Relaxed point defects in CdZn4Se4S (Imm2)

Each is one defect in a periodic cell, named by the atoms that it adds and removes. Nearby atoms may have rearranged, and its site needn't be the most stable one. Unless it was free, the lattice is the bulk crystal's, which may come from another functional.

N in place of one S atom (Cd5NS4Se20Zn20, charge +1), relaxed in r2SCAN:
50
Lattice="-8.0588 0 5.7223 2.0147 10.0553 2.8611 -4.0294 0 -11.4445" pbc="T T T"
Se -4.055 2.147 -9.871
Zn -6.123 1.984 -8.527
S -6.03 0.006 -7.296
Se -6.066 4.003 -7.104
Se -1.978 7.862 -7.024
Cd -8.019 0.009 -5.743
Cd -4.069 0.191 -5.736
Zn -4.075 4.189 -5.696
Zn -4.001 8.097 -5.658
Zn -8.039 4.078 -5.638
Se -8.116 2.121 -4.179
Se -4.157 2.287 -4.173
Se -7.977 6.063 -4.192
Se -4.026 6.129 -4.155
Zn -2.025 5.404 -3.043
Zn -2.253 1.521 -2.839
Zn -6.138 2.049 -2.751
Zn -9.999 5.899 -2.811
Zn -10.089 2.005 -2.732
Zn -6.031 5.977 -2.69
Cd -9.62 10.051 -2.593
S -6.188 0.132 -1.452
Se -2.037 3.747 -1.325
Se -10.065 3.99 -1.287
Se -6.087 4.009 -1.256
Se -5.993 7.974 -1.264
Se -1.768 8.675 -0.722
Zn 0.033 4.055 -0.006
Cd -8.168 0.018 0.071
Zn -4.036 4.064 0.102
Zn -8.038 8.04 0.131
Zn -8.078 4.026 0.172
Zn -4.047 8.225 0.224
Zn 0.41 8.079 0.372
N -0.7 9.712 0.602
S -8.11 10.047 1.311
Se -4.026 1.999 1.431
Se 0.062 5.995 1.532
Se -3.993 6.092 1.496
Se -8.038 6.05 1.609
Se -8.181 2.067 1.681
Cd -1.884 10.003 2.52
Zn -6.029 1.96 2.861
Zn -1.991 5.999 2.92
Zn -5.966 5.937 2.973
Se -1.915 8.002 4.318
Se -5.997 3.935 4.353
Se -5.93 7.915 4.428
Zn -3.894 8.025 5.755
S -3.995 10.027 6.972

N in place of one S atom (Cd5NS4Se20Zn20, charge +3), loosely relaxed in r2SCAN:
50
Lattice="-8.0588 0 5.7223 2.0147 10.0553 2.8611 -4.0294 0 -11.4445" pbc="T T T"
Se -4.054 2.152 -9.867
Zn -6.119 1.987 -8.532
S -6.025 0.007 -7.295
Se -6.061 4.004 -7.097
Se -1.979 7.872 -7.027
Cd -8.012 0.01 -5.752
Cd -4.038 0.241 -5.8
Zn -4.071 4.193 -5.701
Zn -8.03 4.079 -5.646
Zn -3.99 8.09 -5.645
Cd -11.615 0.008 -5.44
Se -8.113 2.117 -4.18
Se -4.139 2.29 -4.173
Se -7.987 6.057 -4.189
Se -4.034 6.12 -4.142
Zn -2.036 5.382 -3.041
Zn -2.216 1.554 -2.843
Zn -6.126 2.061 -2.774
Zn -10.005 5.919 -2.817
Zn -10.089 2.024 -2.741
Zn -6.037 5.973 -2.7
S -6.14 0.125 -1.482
Se -2.027 3.718 -1.324
Se -10.067 4.005 -1.292
Se -6.088 4.001 -1.254
Se -6.002 7.968 -1.26
Se -1.816 8.786 -0.681
Cd -8.135 0.018 0.044
Zn 0.034 4.044 -0.009
Zn -4.031 4.046 0.082
Zn -8.06 8.022 0.131
Zn -8.089 4.045 0.16
Zn -4.143 8.153 0.299
Zn 0.387 8.054 0.371
N -0.727 9.732 0.564
S -8.076 10.048 1.294
Se -4.025 1.997 1.432
Se 0.047 5.997 1.523
Se -4.001 6.05 1.521
Se -8.044 6.044 1.618
Se -8.166 2.063 1.654
Cd -1.87 9.987 2.576
Zn -6.028 1.956 2.866
Zn -1.984 5.991 2.925
Zn -5.993 5.935 2.992
Se -1.905 7.986 4.33
Se -5.992 3.93 4.363
Se -5.947 7.931 4.438
Zn -3.895 8.022 5.754
S -3.992 10.019 6.974

N in place of one S atom (Cd5NS4Se20Zn20, charge +2, atomic moments summing to 0.7 μB), loosely relaxed in r2SCAN:
50
Lattice="-8.0588 0 5.7223 2.0147 10.0553 2.8611 -4.0294 0 -11.4445" pbc="T T T"
Se -4.054 2.159 -9.867
Zn -6.12 1.983 -8.529
S -6.031 0.002 -7.303
Se -6.062 3.988 -7.094
Se -1.982 7.868 -7.035
Cd -4.032 0.265 -5.828
Cd -8.013 0.008 -5.747
Zn -4.069 4.197 -5.705
Zn -8.032 4.081 -5.636
Zn -3.987 8.085 -5.645
Cd -11.601 0.009 -5.43
Se -8.107 2.118 -4.182
Se -4.148 2.288 -4.184
Se -7.98 6.065 -4.198
Se -4.028 6.119 -4.148
Zn -2.032 5.368 -3.059
Zn -2.212 1.577 -2.872
Zn -6.132 2.059 -2.768
Zn -9.996 5.909 -2.82
Zn -10.082 2.022 -2.743
Zn -6.035 5.952 -2.7
S -6.131 0.112 -1.487
Se -2.038 3.729 -1.324
Se -10.065 3.999 -1.297
Se -6.088 3.994 -1.254
Se -5.992 7.957 -1.276
Se -1.818 8.816 -0.678
Cd -8.133 0.025 0.044
Zn 0.035 4.044 -0.012
Zn -4.045 4.046 0.098
Zn -8.048 8.02 0.116
Zn -8.087 4.048 0.16
Zn -4.164 8.127 0.322
Zn 0.387 8.059 0.396
N -0.731 9.747 0.556
S -8.068 10.044 1.284
Se -4.025 2 1.433
Se -3.999 6.046 1.539
Se 0.041 5.997 1.53
Se -8.045 6.055 1.616
Se -8.157 2.07 1.652
Cd -1.883 9.986 2.598
Zn -6.024 1.957 2.874
Zn -1.987 5.978 2.949
Zn -5.997 5.932 2.999
Se -1.908 7.983 4.331
Se -5.993 3.933 4.362
Se -5.96 7.941 4.442
Zn -3.9 8.024 5.762
S -3.991 10.025 6.971

N in place of one S atom (Cd10NS9Se40Zn40, charge -1), relaxed in r2SCAN:
100
Lattice="2.0147 -10.0553 8.5834 8.0588 0 -11.4445 6.0441 10.0553 8.5834" pbc="T T T"
S 6.046 0.003 -7.299
Se 10.072 3.996 -7.042
Cd 8.052 0.004 -5.722
Zn 8.067 -4.043 -5.608
Se 8.054 -6.063 -4.199
Se 12.082 6.066 -4.196
Se 8.109 -2.09 -4.131
Se 8.113 2.094 -4.127
Zn 10.073 -5.91 -2.773
Zn 6.07 -1.979 -2.786
Zn 6.071 1.974 -2.787
Zn 10.072 5.911 -2.761
Zn 10.075 -1.653 -2.6
Zn 10.082 1.662 -2.59
S 2.038 0.005 -1.567
S 6.103 -0.002 -1.558
N 10.079 0.001 -1.595
Se 10.08 -3.909 -1.353
Se 10.07 -7.908 -1.321
Se 6.061 -3.991 -1.324
Se 10.087 3.912 -1.341
Se 6.049 3.986 -1.328
Se 14.106 7.953 -1.321
Cd 8.354 -0.003 -0.26
Cd 11.806 -0.005 -0.263
Cd 4.087 0.004 -0.041
Zn 8.06 -8.047 0.086
Zn 4.04 -4.078 0.078
Zn 8.105 -4.058 0.092
Zn 12.061 -4.065 0.095
Zn 8.087 4.048 0.084
Zn 12.072 4.061 0.101
Zn 12.089 8.055 0.087
Se 4.033 -6.062 1.535
Se 8.069 -6.057 1.545
Se 4.035 -2.111 1.541
Se 8.079 -2.053 1.498
Se 12.086 -2.058 1.496
Se 8.072 2.047 1.494
Se 12.082 2.048 1.493
Se 4.027 2.112 1.545
Se 8.062 6.041 1.54
Se 12.095 6.065 1.548
Zn 2.02 -1.979 2.943
Zn 6.081 -1.983 2.909
Zn 10.082 -2.002 2.91
Zn 14.081 -1.989 2.913
Zn 2.008 2.007 2.945
Zn 6.072 1.982 2.906
Zn 10.076 1.986 2.899
Zn 14.073 1.99 2.913
Zn 6.029 5.961 2.94
Zn 6.047 -5.96 2.955
Zn 10.083 -6.005 2.983
Zn 10.079 5.971 2.959
S 6.048 0.001 4.141
S 10.079 -0.004 4.145
S 14.111 0.002 4.147
S 2.013 0.011 4.154
Se 6.051 -7.938 4.409
Se 2.019 -3.976 4.399
Se 6.042 -3.97 4.396
Se 10.079 -3.99 4.394
Se 6.043 3.972 4.392
Se 10.076 3.976 4.388
Se 10.082 7.944 4.414
Cd 4.044 0.009 5.71
Cd 8.064 -0.003 5.684
Cd 12.088 -0.022 5.692
Zn 4.031 -8.051 5.804
Zn 8.061 -4.091 5.804
Zn 4.024 -4.033 5.838
Zn 4.024 4.049 5.835
Zn 8.055 4.074 5.802
Zn 12.092 4.083 5.81
Zn 8.06 8.06 5.806
Se 4.034 -6.049 7.252
Se 3.986 -2.082 7.313
Se 8.059 -2.116 7.268
Se 12.089 -2.14 7.27
Se 3.988 2.098 7.311
Se 8.059 2.109 7.274
Se 12.089 2.101 7.268
Se 8.056 6.061 7.258
Cd 2.025 -10.035 8.553
Zn 6.049 -5.965 8.675
Zn 6.028 -1.974 8.652
Zn 10.071 -2.018 8.672
Zn 6.023 1.977 8.654
Zn 10.075 1.989 8.674
Zn 6.032 5.965 8.676
S 5.999 0.002 9.886
S 10.064 -0.011 9.878
Se 6.035 -3.984 10.117
Se 6.043 3.987 10.12
Cd 8.013 -0.005 11.403
Cd 12.089 0.001 11.417
Zn 8.059 4.09 11.533
Se 8.063 -2.119 12.987
Se 8.061 2.111 12.987
